Relaxed structures: Al0.125Ga0.875N/Al0.9375Ga0.0625N on AlN(0001)

Each layer is strained to the substrate's lattice, and an alloy is one quasirandom cell.

A superlattice of the two layers (Al27Ga21N48), relaxed in r2SCAN:
96
Lattice="6.204 0 0 -3.102 5.3728 0 0 0 30.6114" pbc="T T T"
N 0 3.542 0.644
N 3.102 3.585 0.627
N 1.514 0.914 0.653
N 4.69 0.914 0.653
Al 0 1.795 1.304
Ga 3.102 1.791 1.301
Ga -1.548 4.476 1.311
Ga 1.548 4.476 1.311
N 0 1.832 3.206
N 3.102 1.793 3.244
N -1.518 4.459 3.266
N 1.518 4.459 3.266
Ga 1.543 0.9 3.897
Ga 4.661 0.9 3.897
Al 0 3.575 3.888
Ga 3.102 3.584 3.912
N 1.549 0.897 5.849
N 4.655 0.897 5.849
N 0 3.579 5.788
N 3.102 3.581 5.862
Ga 0 1.799 6.51
Ga 3.102 1.788 6.523
Ga -1.541 4.475 6.508
Ga 1.541 4.475 6.508
N 0 1.794 8.46
N 3.102 1.788 8.478
N -1.546 4.478 8.465
N 1.546 4.478 8.465
Ga 1.546 0.896 9.143
Ga 4.658 0.896 9.143
Ga 0 3.579 9.145
Ga 3.102 3.585 9.13
N 1.514 0.914 11.104
N 4.69 0.914 11.104
N 0 3.543 11.099
N 3.102 3.586 11.081
Al 0 1.794 11.746
Ga 3.102 1.79 11.741
Ga -1.547 4.477 11.753
Ga 1.547 4.477 11.753
N 0 1.832 13.649
N 3.102 1.792 13.685
N -1.517 4.459 13.709
N 1.517 4.459 13.709
Ga 1.543 0.9 14.344
Ga 4.661 0.9 14.344
Al 0 3.575 14.335
Ga 3.102 3.584 14.353
N 0 3.578 16.24
N 1.549 0.897 16.3
N 4.655 0.897 16.3
N 3.102 3.581 16.307
Al 0 1.797 16.88
Al 3.102 1.79 16.888
Al -1.544 4.473 16.876
Al 1.545 4.473 16.876
N 0 1.794 18.767
N 3.102 1.79 18.774
N -1.548 4.475 18.767
N 1.548 4.475 18.767
Al 1.55 0.895 19.369
Al 4.654 0.895 19.369
Al 0 3.581 19.374
Al 3.102 3.582 19.37
N 1.548 0.895 21.257
N 4.656 0.895 21.257
N 0 3.579 21.26
N 3.102 3.582 21.263
Al 0 1.79 21.867
Al 3.102 1.788 21.857
Al -1.549 4.478 21.859
Al 1.549 4.478 21.859
N 3.102 1.751 23.744
N -1.517 4.496 23.745
N 1.517 4.496 23.745
N 0 1.79 23.765
Al 1.551 0.895 24.369
Al 4.653 0.895 24.369
Al 0 3.581 24.368
Ga 3.102 3.581 24.382
N 1.552 0.895 26.263
N 4.652 0.895 26.263
N 0 3.582 26.262
N 3.102 3.581 26.329
Al 0 1.79 26.866
Al 3.102 1.781 26.885
Al -1.543 4.482 26.882
Al 1.543 4.482 26.882
N 0 1.79 28.755
N 3.102 1.784 28.775
N -1.546 4.481 28.771
N 1.546 4.481 28.771
Al 1.546 0.897 29.374
Al 4.658 0.897 29.374
Al 0 3.578 29.369
Al 3.102 3.583 29.355

A superlattice of the two layers (Al26Ga22N48), relaxed in r2SCAN:
96
Lattice="6.204 0 0 -3.102 5.3728 0 0 0 30.6114" pbc="T T T"
N 0 1.83 0.637
N 3.102 1.791 0.615
N -1.518 4.457 0.635
N 1.518 4.457 0.635
Ga 1.551 0.894 1.294
Ga 4.653 0.894 1.294
Al 0 3.583 1.282
Ga 3.102 3.583 1.296
N 1.552 0.896 3.242
N 4.652 0.896 3.242
N 0 3.583 3.18
N 3.102 3.581 3.246
Ga 0 1.8 3.894
Ga 3.102 1.79 3.915
Ga -1.542 4.474 3.899
Ga 1.542 4.474 3.899
N 0 1.794 5.844
N 3.102 1.789 5.867
N -1.546 4.478 5.854
N 1.546 4.478 5.854
Ga 1.546 0.896 6.529
Ga 4.658 0.896 6.529
Ga 0 3.579 6.531
Ga 3.102 3.585 6.519
N 1.514 0.914 8.489
N 4.69 0.914 8.489
N 0 3.543 8.484
N 3.102 3.586 8.467
Al 0 1.795 9.129
Ga 3.102 1.79 9.124
Ga -1.548 4.477 9.138
Ga 1.548 4.477 9.138
N 0 1.832 11.03
N 3.102 1.792 11.068
N -1.518 4.459 11.091
N 1.518 4.459 11.091
Ga 1.543 0.9 11.72
Ga 4.661 0.9 11.72
Al 0 3.575 11.712
Ga 3.102 3.584 11.733
N 0 3.578 13.609
N 1.549 0.897 13.67
N 4.655 0.897 13.67
N 3.102 3.582 13.679
Ga 0 1.799 14.334
Ga 3.102 1.789 14.341
Ga -1.542 4.473 14.329
Ga 1.542 4.473 14.329
N 0 1.794 16.291
N 3.102 1.79 16.298
N -1.548 4.476 16.291
N 1.548 4.476 16.291
Al 1.55 0.895 16.879
Al 4.654 0.895 16.879
Al 0 3.581 16.885
Al 3.102 3.583 16.881
N 1.548 0.896 18.766
N 4.656 0.896 18.766
N 0 3.579 18.77
N 3.102 3.582 18.773
Al 0 1.79 19.376
Al 3.102 1.787 19.365
Al -1.549 4.479 19.367
Al 1.549 4.479 19.367
N 3.102 1.751 21.25
N 0 1.79 21.271
N -1.517 4.497 21.251
N 1.517 4.497 21.251
Al 1.551 0.896 21.874
Al 4.653 0.896 21.874
Al 0 3.581 21.874
Ga 3.102 3.581 21.886
N 1.552 0.895 23.767
N 4.652 0.895 23.767
N 0 3.582 23.766
N 3.102 3.581 23.83
Al 0 1.79 24.371
Al 3.102 1.783 24.386
Al -1.544 4.481 24.383
Al 1.544 4.481 24.383
N 0 1.79 26.261
N 3.102 1.787 26.273
N -1.548 4.479 26.269
N 1.548 4.479 26.269
Al 1.549 0.895 26.872
Al 4.655 0.895 26.872
Al 0 3.58 26.867
Al 3.102 3.583 26.864
N 1.548 0.894 28.759
N 4.656 0.894 28.759
N 0 3.581 28.751
N 3.102 3.584 28.755
Al 3.102 1.791 29.347
Al 0 1.794 29.362
Al -1.549 4.475 29.356
Al 1.549 4.475 29.356
